Relaxed structures from a DFT study of cyclo[C(CC)CCHCHCH] adsorbed on Al/Co-terminated CoAl(110)

They can include metastable forms and reference structures, such as a clean host or a free molecule. Learned potentials proposed many of the starting structures, and made any amorphous part.

A slab (Al32C7Co32H3), relaxed in rev-vdW-DF2 with the first 32 atoms held:
74
Lattice="9.8332 0 0 -3.2777 9.2708 0 0 0 25" pbc="T T F"
Al 0 0 6
Co 2.458 0 6
Al 4.917 0 6
Co 7.375 0 6
Co -0.819 2.318 6
Al 1.639 2.318 6
Co 4.097 2.318 6
Al 6.555 2.318 6
Al -1.639 4.635 6
Co 0.819 4.635 6
Al 3.278 4.635 6
Co 5.736 4.635 6
Co -2.458 6.953 6
Al 0 6.953 6
Co 2.458 6.953 6
Al 4.917 6.953 6
Co 0.819 1.159 8.007
Al 3.278 1.159 8.007
Co 5.736 1.159 8.007
Al 8.194 1.159 8.007
Al 0 3.477 8.007
Co 2.458 3.477 8.007
Al 4.917 3.477 8.007
Co 7.375 3.477 8.007
Co -0.819 5.794 8.007
Al 1.639 5.794 8.007
Co 4.097 5.794 8.007
Al 6.555 5.794 8.007
Al -1.639 8.112 8.007
Co 0.819 8.112 8.007
Al 3.278 8.112 8.007
Co 5.736 8.112 8.007
Al 4.919 -0.001 10.009
Co -0.817 2.32 9.991
Al 1.622 2.33 10.016
Co 4.091 2.311 10.004
Al 6.573 2.307 10.008
Al -1.629 4.643 9.998
Co 0.826 4.63 10.001
Al 3.275 4.638 10.032
Co 5.734 4.639 10.002
Co -2.456 6.952 10.005
Al 0.001 6.963 10.043
Co 2.461 6.95 10.025
Co -0.815 9.269 10.001
Co 4.096 9.268 10.004
Al 6.552 9.264 9.99
Al 4.923 6.941 10.05
Co 0.764 1.111 11.913
Co 7.434 3.509 11.911
Co -0.846 5.773 11.947
Co 5.791 8.136 11.946
Co 5.813 1.075 11.981
Al 3.121 1.214 12.032
Al 5.014 3.418 11.991
Co 2.462 3.556 12.023
Al 8.205 1.169 12.13
Co 4.068 5.719 12.085
Al 1.569 5.833 12.089
Al 3.379 8.041 12.108
Al -1.595 8.099 12.14
Co 0.941 8.206 12.065
Al 0.032 3.463 12.15
Al 6.543 5.801 12.16
C 4.496 0.267 13.332
C 3.567 3.77 13.588
C 4.698 1.515 13.672
C 4.548 2.855 14.171
C 3.91 5.087 14.152
H 3.142 5.82 14.417
C 5.431 3.592 15.041
C 5.048 4.918 15.031
H 6.262 3.155 15.591
H 5.484 5.711 15.638

A slab (Al32C7Co32H3), relaxed in rev-vdW-DF2 with the first 32 atoms held:
74
Lattice="9.8332 0 0 -3.2777 9.2708 0 0 0 25" pbc="T T F"
Al 0 0 6
Co 2.458 0 6
Al 4.917 0 6
Co 7.375 0 6
Co -0.819 2.318 6
Al 1.639 2.318 6
Co 4.097 2.318 6
Al 6.555 2.318 6
Al -1.639 4.635 6
Co 0.819 4.635 6
Al 3.278 4.635 6
Co 5.736 4.635 6
Co -2.458 6.953 6
Al 0 6.953 6
Co 2.458 6.953 6
Al 4.917 6.953 6
Co 0.819 1.159 8.007
Al 3.278 1.159 8.007
Co 5.736 1.159 8.007
Al 8.194 1.159 8.007
Al 0 3.477 8.007
Co 2.458 3.477 8.007
Al 4.917 3.477 8.007
Co 7.375 3.477 8.007
Co -0.819 5.794 8.007
Al 1.639 5.794 8.007
Co 4.097 5.794 8.007
Al 6.555 5.794 8.007
Al -1.639 8.112 8.007
Co 0.819 8.112 8.007
Al 3.278 8.112 8.007
Co 5.736 8.112 8.007
Al 4.885 0.018 10.018
Co 7.372 0.026 9.987
Al 1.623 2.322 10.013
Co 4.098 2.322 10.007
Al 6.539 2.322 10.039
Co 9.006 2.311 9.994
Al -1.631 4.629 10.022
Co 0.823 4.641 9.992
Al 3.283 4.639 10.013
Co 5.735 4.652 10.049
Co 2.446 6.943 9.973
Al 4.936 6.95 9.992
Co 7.375 6.939 10.04
Al 0 6.962 10.026
Co -0.825 9.257 10.007
Al 6.558 9.259 10.013
Al 3.242 8.159 11.85
Co 0.777 1.135 11.944
Co 2.448 3.509 11.931
Co 7.387 3.45 11.946
Co -0.78 5.8 11.939
Co 4.098 5.895 12.003
Co 5.7 8.074 12.002
Co 5.646 1.137 12.101
Al 3.183 1.21 12.056
Al 8.177 1.161 12.11
Al 0.003 3.474 12.124
Al 4.91 3.491 12.109
Al 1.639 5.825 12.117
Co 0.851 8.181 12.072
Al -1.625 8.107 12.153
Al 6.695 5.707 12.31
C 5.378 6.629 13.392
C 4.132 7.136 13.527
C 2.094 8.708 13.54
C 5.243 0.741 14.179
C 3.339 8.138 14.152
H 4.275 1.197 14.403
C 6.321 0.907 15.143
C 3.841 9.064 15.132
H 4.756 8.901 15.699
H 6.435 1.774 15.792

A slab (Al32C7Co32H3), relaxed in rev-vdW-DF2 with the first 32 atoms held:
74
Lattice="9.8332 0 0 -3.2777 9.2708 0 0 0 25" pbc="T T F"
Al 0 0 6
Co 2.458 0 6
Al 4.917 0 6
Co 7.375 0 6
Co -0.819 2.318 6
Al 1.639 2.318 6
Co 4.097 2.318 6
Al 6.555 2.318 6
Al -1.639 4.635 6
Co 0.819 4.635 6
Al 3.278 4.635 6
Co 5.736 4.635 6
Co -2.458 6.953 6
Al 0 6.953 6
Co 2.458 6.953 6
Al 4.917 6.953 6
Co 0.819 1.159 8.007
Al 3.278 1.159 8.007
Co 5.736 1.159 8.007
Al 8.194 1.159 8.007
Al 0 3.477 8.007
Co 2.458 3.477 8.007
Al 4.917 3.477 8.007
Co 7.375 3.477 8.007
Co -0.819 5.794 8.007
Al 1.639 5.794 8.007
Co 4.097 5.794 8.007
Al 6.555 5.794 8.007
Al -1.639 8.112 8.007
Co 0.819 8.112 8.007
Al 3.278 8.112 8.007
Co 5.736 8.112 8.007
Co 2.462 0.002 9.987
Al 4.927 0.022 9.982
Co 7.361 0.006 10.014
Al 9.83 0.005 10.003
Al 1.63 2.325 10.002
Co 4.113 2.318 10.007
Al 6.552 2.314 10.039
Co 9.001 2.324 10.003
Al 3.278 4.64 10.002
Co 5.741 4.625 10.004
Al 8.189 4.637 10.046
Co 0.807 4.652 10.022
Co -2.453 6.937 10.002
Al -0.021 6.943 10.011
Al 4.917 6.944 10.007
Co 2.438 6.965 10.034
Co 0.785 1.186 11.93
Co 2.455 3.495 11.909
Co 4.085 5.777 11.926
Co 5.742 8.123 11.912
Co 0.712 8.222 11.887
Co 7.357 3.458 11.963
Co -0.819 5.876 12.048
Co 5.649 1.074 12.072
Al 8.176 1.15 12.143
Al 3.194 1.237 12.121
Al 0.006 3.501 12.125
Al 4.904 3.464 12.149
Al 6.544 5.805 12.134
Al 3.369 8.063 12.129
Al -1.697 8.157 12.121
Al 1.65 5.785 12.2
C 1.856 9.065 13.314
C 1.308 7.916 13.71
C 0.067 5.733 13.778
C 0.949 6.759 14.411
H -0.707 3.851 14.721
C -0.075 4.738 14.795
C 1.264 6.34 15.737
C 0.632 5.118 15.959
H 1.882 6.895 16.439
H 0.671 4.545 16.884

A slab (Al32C7Co32H3), relaxed in rev-vdW-DF2 with the first 32 atoms held:
74
Lattice="9.8332 0 0 -3.2777 9.2708 0 0 0 25" pbc="T T F"
Al 0 0 6
Co 2.458 0 6
Al 4.917 0 6
Co 7.375 0 6
Co -0.819 2.318 6
Al 1.639 2.318 6
Co 4.097 2.318 6
Al 6.555 2.318 6
Al -1.639 4.635 6
Co 0.819 4.635 6
Al 3.278 4.635 6
Co 5.736 4.635 6
Co -2.458 6.953 6
Al 0 6.953 6
Co 2.458 6.953 6
Al 4.917 6.953 6
Co 0.819 1.159 8.007
Al 3.278 1.159 8.007
Co 5.736 1.159 8.007
Al 8.194 1.159 8.007
Al 0 3.477 8.007
Co 2.458 3.477 8.007
Al 4.917 3.477 8.007
Co 7.375 3.477 8.007
Co -0.819 5.794 8.007
Al 1.639 5.794 8.007
Co 4.097 5.794 8.007
Al 6.555 5.794 8.007
Al -1.639 8.112 8.007
Co 0.819 8.112 8.007
Al 3.278 8.112 8.007
Co 5.736 8.112 8.007
Co 2.459 0.015 10.025
Al 4.927 0.011 10.009
Co 7.382 0 9.999
Al 1.627 2.314 10.031
Co 4.062 2.328 10.041
Al 6.539 2.314 9.986
Co 9.005 2.292 9.982
Co 0.814 4.642 10.008
Al 3.278 4.64 10.034
Co 5.728 4.637 10
Al 8.177 4.633 10.022
Co -2.433 6.938 10.023
Al 0.003 6.963 10.004
Co 2.468 6.961 9.983
Al 4.927 6.96 9.998
Al -3.275 9.265 10.03
Co 5.766 1.199 11.924
Co 7.295 3.426 11.913
Co 4.144 5.847 11.929
Co 0.824 8.122 11.906
Co 5.729 8.085 11.94
Al -0.149 3.402 11.988
Co 2.405 3.47 12.041
Co -0.789 5.811 12.036
Al 1.728 5.88 12.037
Co 0.852 1.22 12.054
Al 4.889 3.494 12.143
Al 6.564 5.781 12.127
Al -1.662 8.132 12.089
Al 3.281 8.152 12.144
Al 3.367 1.12 12.206
Al 8.208 1.129 12.167
C 0.204 5.016 13.315
C 1.224 4.182 13.528
C 1.851 1.748 13.647
C 2.015 3.159 14.114
C 2.773 1.024 14.49
H -0.442 9.208 14.55
C 2.971 3.207 15.181
C 3.409 1.916 15.409
H 3.261 4.107 15.719
H 4.133 1.615 16.164

A slab (Al32C7Co32H3), relaxed in rev-vdW-DF2 with the first 32 atoms held:
74
Lattice="9.8332 0 0 -3.2777 9.2708 0 0 0 25" pbc="T T F"
Al 0 0 6
Co 2.458 0 6
Al 4.917 0 6
Co 7.375 0 6
Co -0.819 2.318 6
Al 1.639 2.318 6
Co 4.097 2.318 6
Al 6.555 2.318 6
Al -1.639 4.635 6
Co 0.819 4.635 6
Al 3.278 4.635 6
Co 5.736 4.635 6
Co -2.458 6.953 6
Al 0 6.953 6
Co 2.458 6.953 6
Al 4.917 6.953 6
Co 0.819 1.159 8.007
Al 3.278 1.159 8.007
Co 5.736 1.159 8.007
Al 8.194 1.159 8.007
Al 0 3.477 8.007
Co 2.458 3.477 8.007
Al 4.917 3.477 8.007
Co 7.375 3.477 8.007
Co -0.819 5.794 8.007
Al 1.639 5.794 8.007
Co 4.097 5.794 8.007
Al 6.555 5.794 8.007
Al -1.639 8.112 8.007
Co 0.819 8.112 8.007
Al 3.278 8.112 8.007
Co 5.736 8.112 8.007
Al 4.916 0.004 10.01
Co -0.816 2.325 10.017
Al 1.637 2.321 10.021
Co 4.085 2.325 10.009
Al 6.554 2.311 10.009
Co 0.815 4.631 10.025
Al 3.286 4.623 10.025
Co 5.738 4.629 9.994
Al 8.186 4.628 10.01
Co -2.433 6.954 10.025
Al 0.011 6.963 9.987
Co 2.463 6.956 10.006
Al 4.93 6.958 9.986
Co -0.826 9.257 10.024
Co 4.089 9.269 9.998
Al 6.545 9.265 10.014
Co 0.823 1.133 11.912
Co 5.734 1.152 11.938
Co 7.362 3.45 11.932
Co -0.764 5.832 11.938
Co 4.173 5.835 11.909
Co 5.711 8.082 11.933
Co 2.459 3.421 12.013
Co 0.818 8.049 11.991
Al 3.296 1.124 12.079
Al 8.193 1.129 12.128
Al 4.915 3.48 12.124
Al 1.79 5.735 12.069
Al 6.584 5.788 12.111
Al -0.04 3.461 12.201
Al 3.273 8.113 12.16
Al -1.741 8.169 12.304
C -0.341 7.237 13.357
C 0.184 6.015 13.595
C 1.362 3.787 13.71
C 1.012 5.124 14.292
H 2.404 2.096 14.728
C 2.05 3.124 14.759
C 1.552 5.195 15.607
C 2.182 3.985 15.879
H 1.426 6.036 16.286
H 2.668 3.721 16.817
